Relaxed crystal structures

PbEuS2 (P4/mmm), relaxed in r2SCAN+rVV10:
{"group": "P4/mmm", "cell": {"a": 4.178, "c": 5.914}, "sites": [["Pb", "1a", 0, 0, 0], ["Eu", "1d", 0.5, 0.5, 0.5], ["S", "1b", 0, 0, 0.5], ["S", "1c", 0.5, 0.5, 0]]}
